Relaxed structures from a DFT study of a Ga vacancy near the interface of Al2O3 on GaN(0001)

They can include metastable forms and reference structures, such as a clean host or a free molecule. Learned potentials proposed many of the starting structures, and made any amorphous part.

A periodic cell (Al52Ga74H4N75O79, charge +4, net moment 1 μB), relaxed in HSE06:
284
Lattice="11.4785 0 0 -0.4415 11.47 0 -0.3313 -0.3754 23.6772" pbc="T T T"
N 2.502 3.985 0.035
N 0.819 10.129 0.032
N 8.716 2.474 0.117
N 10.921 4.781 0.104
N 4.433 6.181 0.07
N 10.05 7.904 0.127
N 6.546 0.133 0.247
N 0.306 1.72 0.174
N 3.94 9.379 0.209
N 9.167 10.907 0.246
N 1.655 7.077 0.251
N 6.952 8.346 0.415
Ga 5.111 1.423 0.683
Ga 2.135 2.188 0.683
Ga 4.265 4.408 0.75
Ga 2.552 10.644 0.748
Ga 10.464 3.022 0.794
Ga 7.225 3.405 0.797
Ga 1.253 5.239 0.768
Ga 3.426 7.63 0.811
Ga 0.352 8.423 0.772
Ga 10.985 11.373 0.776
Ga 8.311 0.69 0.853
Ga 9.944 6.195 0.863
Ga 8.827 9.143 0.901
Ga 5.637 9.84 0.928
N 7.023 7.166 1.084
N 6.832 7.091 2.342
N 5.175 1.49 2.662
N 2.106 2.224 2.654
N 10.494 3.009 2.723
N 7.377 3.783 2.652
N 4.292 4.512 2.698
N 1.225 5.292 2.714
N 9.646 6.076 2.718
N 3.421 7.62 2.741
N 0.333 8.373 2.72
N 2.539 10.652 2.706
N 10.959 11.42 2.716
N 8.28 0.74 2.769
N 8.767 9.173 2.797
N 5.618 9.945 2.818
Ga 7.88 5.538 3.277
Ga 6.498 0.27 3.409
Ga 3.418 0.964 3.36
Ga 0.356 1.724 3.369
Ga 8.745 2.51 3.4
Ga 5.603 3.245 3.373
Ga 2.5 3.973 3.372
Ga 10.96 4.765 3.405
Ga 4.471 6.234 3.434
Ga 1.614 7.087 3.387
Ga 10.072 7.881 3.435
Ga 6.992 8.781 3.432
Ga 3.846 9.413 3.42
Ga 0.789 10.154 3.399
Ga 9.207 10.967 3.421
N 7.822 5.574 5.205
N 6.512 0.225 5.331
N 3.415 0.968 5.303
N 0.338 1.725 5.311
N 8.725 2.513 5.321
N 5.63 3.257 5.292
N 2.528 4.016 5.309
N 10.928 4.785 5.327
N 4.749 6.323 5.286
N 1.652 7.074 5.318
N 10.054 7.847 5.344
N 6.961 8.629 5.322
N 3.854 9.389 5.34
N 0.772 10.135 5.331
N 9.175 10.926 5.345
Ga 7.392 3.784 5.941
Ga 6.527 6.841 5.936
Ga 11.386 -0.053 6.008
Ga 8.279 0.72 5.992
Ga 5.171 1.474 5.977
Ga 2.091 2.227 5.993
Ga 10.503 2.993 5.989
Ga 4.298 4.511 5.955
Ga 1.212 5.295 5.999
Ga 9.595 6.059 5.957
Ga 3.402 7.616 5.98
Ga 0.343 8.358 6.007
Ga 8.744 9.14 5.997
Ga 5.618 9.914 5.985
Ga 2.524 10.664 5.994
N -0.086 -0.077 7.946
N 8.28 0.699 7.924
N 5.163 1.474 7.903
N 2.085 2.222 7.937
N 10.507 2.976 7.927
N 7.395 3.774 7.873
N 4.3 4.535 7.87
N 1.204 5.285 7.947
N 9.585 6.044 7.89
N 6.524 6.843 7.859
N 3.411 7.593 7.9
N 0.34 8.333 7.94
N 8.749 9.122 7.921
N 5.62 9.909 7.91
N 2.517 10.647 7.925
Ga 8.724 2.487 8.537
Ga 5.623 3.254 8.515
Ga 7.82 5.554 8.545
Ga 4.756 6.325 8.492
Ga 6.964 8.644 8.522
Ga 6.501 0.23 8.58
Ga 3.411 0.945 8.59
Ga 0.331 1.687 8.63
Ga 2.552 4.003 8.551
Ga 10.891 4.771 8.571
Ga 1.662 7.071 8.594
Ga 10.053 7.814 8.575
Ga 3.85 9.387 8.553
Ga 0.776 10.105 8.631
Ga 9.185 10.911 8.595
N 5.614 3.259 10.436
N 4.767 6.334 10.403
N 6.975 8.686 10.444
N 6.475 0.272 10.525
N 3.387 0.921 10.534
N 8.728 2.485 10.461
N 2.584 3.993 10.501
N 10.863 4.76 10.536
N 7.787 5.549 10.491
N 10.056 7.777 10.516
N 3.841 9.385 10.481
N 9.207 10.912 10.535
N 0.322 1.643 10.611
N 1.686 7.031 10.567
N 0.784 10.028 10.586
Ga 7.377 3.735 11.045
Ga 1.204 5.222 11.027
Ga 2.106 2.212 11.149
Ga 10.462 2.944 11.133
Ga 4.365 4.571 11.063
Ga 6.493 6.888 11.057
Ga 3.478 7.6 11.09
Ga 8.764 9.133 11.079
Ga 5.615 9.941 11.076
Ga 8.273 0.706 11.173
Ga 5.115 1.53 11.179
Ga 9.518 6.041 11.204
Ga 2.523 10.61 11.223
Ga 0.326 8.241 11.252
Ga -0.518 11.278 11.319
H 8.349 0.719 12.715
O 6.552 7.408 12.821
O 7.312 3.343 12.861
O 4.793 4.781 12.9
O 1.042 4.991 12.862
O 3.879 7.515 12.89
O 9.07 8.992 12.912
O 5.305 10.02 12.886
O 4.697 1.955 12.97
O 1.849 2.393 12.982
O 8.989 6.17 13.046
O 10.411 2.977 13.079
O 0.215 7.829 13.147
O -0.248 10.689 13.127
O 2.534 10.78 13.104
Al 8.108 7.714 13.61
Al 5.612 3.302 13.728
Al 0.572 3.477 13.743
Al 5.273 8.41 13.795
Al 8.732 2.853 13.87
Al 4.059 6.069 13.892
Al 0.843 6.367 13.948
Al 4.132 10.911 13.975
Al 10.578 9.185 14.053
Al 2.957 2.298 14.38
Al 1.139 11.032 14.36
Al 9.344 5.721 14.727
O 2.456 6.162 14.734
O 8.695 1.312 14.792
O 6.965 8.621 14.841
O -0.328 5.343 14.912
O 5.576 0.472 15.008
O 4.136 3.555 14.952
O 9.628 7.598 15.036
O 4.269 9.425 14.992
O 8.975 4.048 15.121
O 5.093 6.839 15.073
O 0.486 0.71 15.243
O 3.126 0.665 15.18
O 6.687 2.959 15.197
O 1.423 3.08 15.292
O 0.657 9.503 15.295
O 9.453 10.222 15.266
Al 10.206 0.484 15.386
Al 7.049 1.173 15.603
O 7.62 5.975 15.705
Al 7.919 9.677 15.913
Al 6.51 7.321 16.105
Al 7.477 4.229 16.21
Al 4.539 0.825 16.49
Al 2.511 6.514 16.458
Al 0.686 2.024 16.606
O 7.228 11.095 16.57
Al 4.281 3.925 16.654
Al -0.143 5.253 16.693
Al 4.116 9.171 16.677
O 10.392 1.547 16.794
O 0.796 6.731 16.787
Al 9.558 7.701 16.819
O 2.695 8.192 16.896
Al 0.93 8.816 16.93
O 7.962 8.329 17.086
O 6.16 1.449 17.227
O 5.879 4.513 17.239
O 3.798 2.34 17.257
O 9.816 6.025 17.31
O 3.199 5.186 17.415
O 5.377 8.051 17.37
O 0.126 3.725 17.525
O 4.044 10.754 17.495
O 10.706 8.727 17.64
O 8.534 3.797 17.704
Al 9.496 2.379 17.998
Al 7.103 0.314 18.091
O 1.511 1.414 18.166
O 1.564 9.777 18.462
O 8.489 1.114 18.734
Al 9.066 5.219 18.696
Al 3.169 2.242 18.888
Al 5.804 4.606 18.994
Al 5.106 7.665 19.062
Al 1.504 -0.103 19.173
Al 2.914 5.288 19.349
Al 10.221 9.209 19.331
O 5.924 10.748 19.321
O -0.661 10.978 19.311
Al 0.289 3.459 19.366
O 2.125 3.643 19.416
O 4.658 5.995 19.442
Al 4.104 10.642 19.373
O 10.51 2.213 19.464
O 7.453 5.174 19.534
O 1.661 6.612 19.459
O 3.801 8.794 19.501
O 3.397 0.578 19.605
O 4.801 3.302 19.65
O 10.63 4.96 19.615
O 8.654 10.133 19.607
Al 9.848 0.474 19.699
Al 1.994 8.434 19.678
O 9.621 7.399 19.856
Al -0.142 6.676 19.991
O 6.521 8 20.017
Al 7.076 9.625 19.992
O 0.234 8.52 20.174
O 1.601 -0.304 21.12
O 6.711 2.097 21.335
O 0.502 3.54 21.319
O 3.047 5.104 21.267
Al 7.559 5.059 21.283
O 9.284 0.648 21.439
O 4.017 10.636 21.355
Al 5.209 2.932 21.462
O 2.113 8.62 21.526
Al 3.172 0.445 21.635
O 3.437 2.272 21.563
O 8.877 3.892 21.624
O 5.861 4.752 21.69
O -0.522 6.271 21.725
O 10.084 9.302 21.738
Al 2.223 3.605 21.787
Al 9.619 7.486 21.808
Al 0.528 9.58 21.759
O 7.247 9.568 21.802
Al 8.311 2.121 21.897
Al 10.605 4.512 21.858
Al 4.474 5.868 21.908
O 7.953 6.657 21.932
O 4.874 7.606 21.863
Al 6.644 7.884 21.962
Al 3.721 9.014 22.015
Al 8.78 10.447 22.084
H -0.048 1.339 22.832
H 6.216 -0.29 22.905
H 1.315 6.721 22.91
N 3.076 0.513 23.642
N 5.23 2.835 23.67

A periodic cell (Al52Ga74H4N75O79, charge +4, net moment 1 μB), relaxed in HSE06:
284
Lattice="11.4785 0 0 -0.4415 11.47 0 -0.3313 -0.3754 23.6772" pbc="T T T"
N 2.502 3.985 0.034
N 0.819 10.129 0.032
N 8.716 2.475 0.117
N 10.921 4.781 0.103
N 4.433 6.181 0.069
N 10.05 7.904 0.127
N 6.546 0.133 0.247
N 0.306 1.72 0.174
N 3.94 9.38 0.208
N 9.167 10.907 0.246
N 1.655 7.078 0.251
N 6.952 8.347 0.415
Ga 5.111 1.424 0.682
Ga 2.135 2.188 0.683
Ga 4.265 4.408 0.749
Ga 2.552 10.644 0.747
Ga 10.464 3.022 0.793
Ga 7.224 3.405 0.797
Ga 1.253 5.24 0.768
Ga 3.426 7.63 0.811
Ga 0.352 8.423 0.772
Ga 10.985 11.373 0.776
Ga 8.311 0.69 0.853
Ga 9.945 6.196 0.863
Ga 8.827 9.143 0.9
Ga 5.637 9.84 0.928
N 7.023 7.166 1.084
N 6.832 7.091 2.341
N 5.175 1.49 2.661
N 2.106 2.224 2.653
N 10.494 3.009 2.723
N 7.376 3.783 2.651
N 4.292 4.513 2.697
N 1.225 5.292 2.713
N 9.646 6.076 2.717
N 3.421 7.62 2.74
N 0.333 8.374 2.72
N 2.539 10.653 2.706
N 10.959 11.42 2.716
N 8.28 0.741 2.768
N 8.767 9.173 2.796
N 5.618 9.945 2.818
Ga 7.88 5.538 3.276
Ga 6.498 0.27 3.409
Ga 3.418 0.964 3.36
Ga 0.356 1.725 3.369
Ga 8.745 2.511 3.399
Ga 5.603 3.245 3.372
Ga 2.5 3.973 3.372
Ga 10.96 4.765 3.405
Ga 4.47 6.235 3.433
Ga 1.614 7.087 3.386
Ga 10.072 7.881 3.434
Ga 6.992 8.781 3.431
Ga 3.846 9.413 3.42
Ga 0.789 10.154 3.399
Ga 9.206 10.967 3.42
N 7.822 5.575 5.205
N 6.512 0.225 5.331
N 3.415 0.969 5.303
N 0.338 1.726 5.31
N 8.725 2.514 5.321
N 5.63 3.258 5.291
N 2.528 4.016 5.309
N 10.928 4.786 5.327
N 4.749 6.323 5.285
N 1.652 7.074 5.318
N 10.054 7.847 5.344
N 6.961 8.629 5.322
N 3.854 9.389 5.34
N 0.772 10.135 5.331
N 9.174 10.926 5.344
Ga 7.392 3.784 5.941
Ga 6.527 6.841 5.935
Ga 11.386 -0.053 6.008
Ga 8.279 0.72 5.992
Ga 5.171 1.474 5.977
Ga 2.091 2.227 5.992
Ga 10.503 2.993 5.988
Ga 4.297 4.511 5.955
Ga 1.212 5.295 5.999
Ga 9.595 6.06 5.957
Ga 3.402 7.616 5.979
Ga 0.343 8.358 6.007
Ga 8.744 9.14 5.996
Ga 5.618 9.914 5.984
Ga 2.524 10.664 5.994
N -0.086 -0.077 7.945
N 8.28 0.699 7.923
N 5.163 1.474 7.902
N 2.085 2.222 7.937
N 10.507 2.977 7.926
N 7.395 3.774 7.872
N 4.3 4.535 7.869
N 1.203 5.285 7.946
N 9.585 6.044 7.89
N 6.524 6.843 7.858
N 3.411 7.593 7.9
N 0.34 8.334 7.939
N 8.749 9.123 7.921
N 5.62 9.909 7.91
N 2.517 10.647 7.924
Ga 8.724 2.487 8.536
Ga 5.623 3.254 8.514
Ga 7.82 5.554 8.545
Ga 4.756 6.325 8.492
Ga 6.964 8.644 8.522
Ga 6.501 0.23 8.58
Ga 3.411 0.946 8.59
Ga 0.33 1.687 8.629
Ga 2.552 4.003 8.55
Ga 10.891 4.771 8.571
Ga 1.662 7.072 8.594
Ga 10.053 7.815 8.574
Ga 3.85 9.387 8.553
Ga 0.776 10.105 8.631
Ga 9.185 10.912 8.595
N 5.614 3.26 10.436
N 4.767 6.335 10.403
N 6.975 8.686 10.444
N 6.474 0.272 10.524
N 3.387 0.921 10.533
N 8.728 2.485 10.461
N 2.584 3.993 10.501
N 10.863 4.76 10.536
N 7.787 5.549 10.491
N 10.056 7.777 10.515
N 3.841 9.386 10.481
N 9.206 10.912 10.535
N 0.322 1.644 10.61
N 1.686 7.032 10.567
N 0.784 10.028 10.586
Ga 7.377 3.736 11.045
Ga 1.204 5.222 11.026
Ga 2.106 2.212 11.148
Ga 10.462 2.944 11.133
Ga 4.364 4.571 11.063
Ga 6.493 6.889 11.057
Ga 3.478 7.6 11.09
Ga 8.764 9.133 11.078
Ga 5.615 9.941 11.076
Ga 8.273 0.706 11.173
Ga 5.115 1.53 11.179
Ga 9.518 6.041 11.203
Ga 2.523 10.61 11.222
Ga 0.326 8.241 11.251
Ga -0.518 11.278 11.319
H 8.349 0.719 12.715
O 6.552 7.409 12.82
O 7.312 3.344 12.86
O 4.793 4.781 12.9
O 1.042 4.991 12.861
O 3.879 7.516 12.89
O 9.069 8.992 12.912
O 5.305 10.021 12.886
O 4.696 1.956 12.97
O 1.849 2.393 12.982
O 8.989 6.17 13.046
O 10.411 2.977 13.078
O 0.215 7.829 13.147
O -0.248 10.689 13.126
O 2.534 10.78 13.104
Al 8.108 7.715 13.61
Al 5.612 3.302 13.728
Al 0.573 3.477 13.742
Al 5.273 8.41 13.794
Al 8.732 2.853 13.87
Al 4.059 6.07 13.891
Al 0.843 6.368 13.947
Al 4.131 10.911 13.975
Al 10.578 9.185 14.053
Al 2.959 2.297 14.378
Al 1.138 11.032 14.359
Al 9.344 5.721 14.726
O 2.456 6.162 14.733
O 8.695 1.312 14.792
O 6.965 8.621 14.841
O -0.328 5.343 14.912
O 5.576 0.472 15.008
O 4.136 3.555 14.952
O 9.628 7.599 15.036
O 4.269 9.426 14.992
O 8.975 4.048 15.12
O 5.093 6.84 15.073
O 0.486 0.711 15.242
O 3.127 0.665 15.179
O 6.687 2.959 15.197
O 1.423 3.08 15.292
O 0.657 9.503 15.294
O 9.453 10.222 15.266
Al 10.206 0.484 15.386
Al 7.049 1.173 15.603
O 7.62 5.975 15.705
Al 7.919 9.678 15.913
Al 6.51 7.322 16.105
Al 7.477 4.229 16.209
Al 4.54 0.826 16.49
Al 2.511 6.514 16.457
Al 0.686 2.025 16.605
O 7.228 11.095 16.569
Al 4.281 3.925 16.654
Al -0.143 5.253 16.692
Al 4.117 9.171 16.677
O 10.393 1.548 16.794
O 0.796 6.731 16.786
Al 9.558 7.701 16.819
O 2.696 8.192 16.896
Al 0.93 8.816 16.929
O 7.962 8.33 17.086
O 6.16 1.449 17.227
O 5.879 4.513 17.238
O 3.798 2.34 17.256
O 9.816 6.025 17.309
O 3.199 5.186 17.415
O 5.377 8.051 17.369
O 0.126 3.726 17.524
O 4.045 10.755 17.495
O 10.706 8.727 17.639
O 8.534 3.797 17.704
Al 9.496 2.379 17.997
Al 7.103 0.315 18.09
O 1.511 1.414 18.165
O 1.564 9.777 18.461
O 8.489 1.114 18.733
Al 9.066 5.22 18.696
Al 3.169 2.242 18.887
Al 5.804 4.606 18.994
Al 5.106 7.666 19.062
Al 1.504 -0.103 19.173
Al 2.915 5.288 19.348
Al 10.221 9.209 19.33
O 5.924 10.748 19.32
O -0.661 10.978 19.31
Al 0.289 3.459 19.365
O 2.125 3.643 19.416
O 4.658 5.996 19.442
Al 4.104 10.642 19.373
O 10.51 2.213 19.463
O 7.453 5.175 19.534
O 1.661 6.612 19.458
O 3.801 8.794 19.501
O 3.397 0.578 19.605
O 4.801 3.302 19.649
O 10.63 4.96 19.614
O 8.655 10.133 19.606
Al 9.849 0.475 19.698
Al 1.993 8.434 19.677
O 9.621 7.399 19.855
Al -0.142 6.677 19.991
O 6.521 8 20.017
Al 7.076 9.626 19.991
O 0.234 8.52 20.174
O 1.6 -0.304 21.119
O 6.711 2.097 21.335
O 0.502 3.54 21.318
O 3.047 5.104 21.267
Al 7.559 5.059 21.282
O 9.284 0.648 21.438
O 4.017 10.637 21.354
Al 5.209 2.933 21.462
O 2.113 8.62 21.525
Al 3.172 0.446 21.634
O 3.437 2.272 21.563
O 8.877 3.892 21.623
O 5.861 4.752 21.69
O -0.522 6.271 21.725
O 10.084 9.302 21.737
Al 2.223 3.605 21.787
Al 9.619 7.486 21.807
Al 0.528 9.58 21.759
O 7.247 9.569 21.802
Al 8.311 2.121 21.896
Al 10.605 4.512 21.857
Al 4.474 5.868 21.907
O 7.953 6.657 21.931
O 4.874 7.606 21.862
Al 6.644 7.885 21.962
Al 3.72 9.014 22.015
Al 8.78 10.447 22.083
H -0.048 1.34 22.832
H 6.216 -0.29 22.904
H 1.316 6.722 22.909
N 3.076 0.513 23.641
N 5.23 2.835 23.669

A periodic cell (Al52Ga74H4N75O79, charge +3), relaxed in HSE06:
284
Lattice="11.4785 0 0 -0.4415 11.47 0 -0.3313 -0.3754 23.6772" pbc="T T T"
N 2.489 3.974 0.038
N 0.79 10.123 0.034
N 8.701 2.479 0.115
N 10.903 4.797 0.08
N 6.527 0.126 0.249
N 0.29 1.715 0.179
N 4.622 6.221 0.21
N 3.905 9.357 0.195
N 1.633 7.083 0.26
N 10.053 7.888 0.303
N 9.146 10.903 0.262
N 6.974 8.359 0.421
Ga 5.095 1.434 0.672
Ga 2.128 2.196 0.68
Ga 4.265 4.492 0.738
Ga 2.543 10.631 0.74
Ga 10.455 3.027 0.782
Ga 7.199 3.424 0.783
Ga 1.259 5.241 0.758
Ga 3.482 7.546 0.796
Ga 0.387 8.427 0.838
Ga 10.969 11.373 0.788
Ga 8.286 0.698 0.856
Ga 9.938 6.147 0.945
Ga 5.608 9.815 0.909
Ga 8.785 9.162 0.961
N 7.083 7.168 1.103
N 6.877 7.098 2.353
N 7.371 3.788 2.648
N 5.169 1.488 2.658
N 2.095 2.22 2.656
N 10.488 3.012 2.718
N 4.277 4.497 2.717
N 1.217 5.291 2.715
N 2.529 10.653 2.705
N 10.95 11.419 2.727
N 8.273 0.743 2.774
N 9.652 6.063 2.782
N 3.404 7.619 2.753
N 0.336 8.379 2.767
N 8.759 9.183 2.846
N 5.606 9.939 2.809
Ga 7.869 5.539 3.293
Ga 6.486 0.265 3.401
Ga 3.413 0.964 3.354
Ga 0.35 1.726 3.369
Ga 8.736 2.518 3.395
Ga 5.594 3.245 3.368
Ga 2.499 3.97 3.37
Ga 10.969 4.753 3.431
Ga 4.465 6.23 3.414
Ga 1.621 7.081 3.402
Ga 6.974 8.782 3.445
Ga 3.834 9.404 3.414
Ga 0.789 10.163 3.419
Ga 9.2 10.978 3.44
Ga 10.07 7.885 3.461
N 7.822 5.574 5.222
N 6.512 0.223 5.329
N 3.414 0.969 5.301
N 0.336 1.726 5.313
N 8.727 2.516 5.321
N 5.634 3.256 5.293
N 2.525 4.015 5.314
N 10.932 4.781 5.349
N 4.754 6.324 5.279
N 1.652 7.071 5.336
N 6.958 8.629 5.335
N 3.852 9.391 5.34
N 0.772 10.14 5.348
N 10.055 7.848 5.367
N 9.176 10.931 5.362
Ga 7.394 3.785 5.947
Ga 4.3 4.514 5.946
Ga 6.525 6.838 5.945
Ga 11.387 -0.048 6.021
Ga 8.277 0.725 5.993
Ga 5.171 1.475 5.973
Ga 2.092 2.228 5.992
Ga 10.503 2.99 6
Ga 1.217 5.292 6.014
Ga 9.596 6.058 5.97
Ga 3.409 7.614 5.978
Ga 0.345 8.359 6.019
Ga 8.743 9.141 6.008
Ga 5.615 9.914 5.986
Ga 2.528 10.667 5.999
N 8.287 0.701 7.924
N 5.168 1.476 7.9
N 2.089 2.223 7.935
N 10.513 2.977 7.938
N 7.406 3.777 7.879
N 4.307 4.538 7.864
N 9.591 6.045 7.902
N 6.532 6.841 7.869
N 3.422 7.595 7.901
N 8.755 9.122 7.933
N 5.627 9.908 7.91
N 2.524 10.651 7.929
N -0.081 -0.071 7.958
N 1.21 5.285 7.961
N 0.344 8.337 7.951
Ga 8.73 2.487 8.545
Ga 5.631 3.259 8.511
Ga 4.765 6.324 8.499
Ga 6.97 8.642 8.53
Ga 6.508 0.23 8.571
Ga 3.414 0.953 8.595
Ga 0.341 1.692 8.644
Ga 2.563 4 8.552
Ga 10.895 4.773 8.584
Ga 7.832 5.556 8.564
Ga 1.672 7.078 8.594
Ga 10.058 7.813 8.592
Ga 3.857 9.39 8.554
Ga 0.783 10.109 8.637
Ga 9.189 10.912 8.603
N 5.628 3.267 10.427
N 4.782 6.335 10.41
N 6.491 0.266 10.506
N 3.394 0.936 10.535
N 8.739 2.484 10.467
N 2.601 3.991 10.498
N 10.873 4.764 10.545
N 7.807 5.552 10.512
N 10.065 7.772 10.533
N 6.986 8.683 10.451
N 3.852 9.393 10.481
N 9.215 10.909 10.542
N 0.338 1.651 10.623
N 1.701 7.044 10.561
N 0.796 10.035 10.589
Ga 1.223 5.23 11.002
Ga 10.472 2.948 11.144
Ga 7.388 3.737 11.052
Ga 4.377 4.569 11.071
Ga 6.509 6.888 11.076
Ga 3.493 7.606 11.088
Ga 8.772 9.129 11.1
Ga 5.63 9.942 11.069
Ga 8.28 0.704 11.176
Ga 5.142 1.528 11.16
Ga 2.118 2.224 11.188
Ga 2.534 10.624 11.22
Ga 9.533 6.038 11.26
Ga 0.337 8.248 11.255
Ga -0.509 11.287 11.322
H 8.335 0.702 12.716
O 1.103 5.024 12.825
O 6.59 7.399 12.838
O 4.787 1.897 12.941
O 7.315 3.353 12.862
O 4.789 4.767 12.914
O 3.911 7.523 12.881
O 9.087 8.974 12.926
O 5.339 10.022 12.879
O 1.834 2.441 13.021
O 10.404 3 13.076
O 9.038 6.146 13.114
O 0.233 7.846 13.148
O -0.239 10.714 13.121
O 2.555 10.818 13.097
Al 5.607 3.27 13.728
Al 8.152 7.683 13.653
Al 0.529 3.578 13.771
Al 5.308 8.414 13.801
Al 8.727 2.873 13.873
Al 4.076 6.083 13.89
Al 0.871 6.383 13.92
Al 4.164 10.925 13.943
Al 10.587 9.199 14.07
Al 1.148 11.081 14.344
Al 2.853 2.339 14.479
O 2.471 6.18 14.725
O 8.687 1.317 14.78
O -0.257 5.246 14.823
Al 9.372 5.729 14.864
O 6.983 8.622 14.853
O 5.561 0.464 15.026
O 4.119 3.525 14.958
O 4.274 9.439 14.972
O 8.973 4.032 15.139
O 5.091 6.866 15.077
O 9.648 7.615 15.085
O 3.085 0.699 15.206
O 6.678 2.943 15.197
O 0.713 9.547 15.244
O 9.467 10.247 15.24
O 0.471 0.737 15.252
O 1.377 3.118 15.332
Al 10.19 0.503 15.39
Al 7.048 1.16 15.601
O 7.571 5.958 15.697
Al 7.974 9.647 15.926
Al 6.518 7.329 16.117
Al 7.467 4.214 16.22
Al 4.526 0.826 16.497
Al 2.506 6.511 16.457
Al 0.654 2.014 16.643
Al -0.06 5.143 16.608
O 7.253 11.073 16.569
Al 4.273 3.92 16.661
Al 4.123 9.174 16.656
O 10.357 1.531 16.828
O 0.792 6.663 16.779
O 2.682 8.203 16.87
Al 0.973 8.904 16.872
O 9.814 5.841 16.977
Al 9.607 7.619 16.952
O 7.988 8.299 17.093
O 6.161 1.427 17.228
O 5.869 4.489 17.233
O 3.798 2.336 17.277
O 3.175 5.17 17.395
O 5.377 8.076 17.371
O 0.136 3.665 17.53
O 10.751 8.857 17.464
O 4.019 10.747 17.494
O 8.509 3.811 17.728
Al 9.474 2.403 18.029
Al 7.109 0.297 18.084
O 1.507 1.423 18.185
O 1.544 9.783 18.474
Al 9.1 5.356 18.601
O 8.478 1.104 18.759
Al 3.212 2.267 18.932
Al 5.811 4.62 18.99
O 9.667 7.178 19.072
Al 5.085 7.66 19.061
Al 10.257 9.275 19.125
Al 1.516 -0.079 19.183
O 5.919 10.724 19.306
O -0.661 11.008 19.273
Al 0.298 3.447 19.369
O 2.134 3.655 19.433
Al 2.925 5.303 19.379
O 4.649 5.99 19.35
Al 4.089 10.62 19.376
O 10.505 2.205 19.491
O 7.459 5.226 19.496
O 1.629 6.609 19.458
O 3.761 8.775 19.498
O 3.385 0.567 19.611
O 4.812 3.295 19.65
O 10.636 4.914 19.562
O 8.684 10.07 19.58
Al 9.85 0.485 19.707
Al 1.935 8.416 19.662
Al -0.225 6.658 19.852
O 6.507 7.993 20.012
Al 7.085 9.606 19.965
O 0.093 8.494 20.118
O 1.561 -0.312 21.121
Al 7.567 5.101 21.235
O 6.687 2.061 21.343
O 0.5 3.588 21.323
O 3.101 5.112 21.283
O 3.974 10.607 21.347
O 9.272 0.621 21.441
O 3.421 2.268 21.546
Al 5.21 2.948 21.474
O 2.031 8.615 21.492
Al 3.152 0.439 21.639
O 8.848 3.895 21.609
O 10.776 6.32 21.598
O 5.883 4.768 21.664
Al 2.231 3.63 21.797
Al 10.565 4.523 21.815
O 4.843 7.602 21.838
O 10.016 9.213 21.803
Al 0.474 9.567 21.755
O 7.214 9.587 21.78
Al 8.288 2.118 21.892
O 7.987 6.723 21.886
Al 6.607 7.9 21.949
Al 3.665 8.979 21.999
Al 4.481 5.851 22.113
Al 9.607 7.495 22.148
Al 8.746 10.428 22.103
H -0.058 1.33 22.837
H 6.203 -0.293 22.907
H 1.325 6.751 22.919
N 3.058 0.506 23.639
N 5.206 2.84 23.662
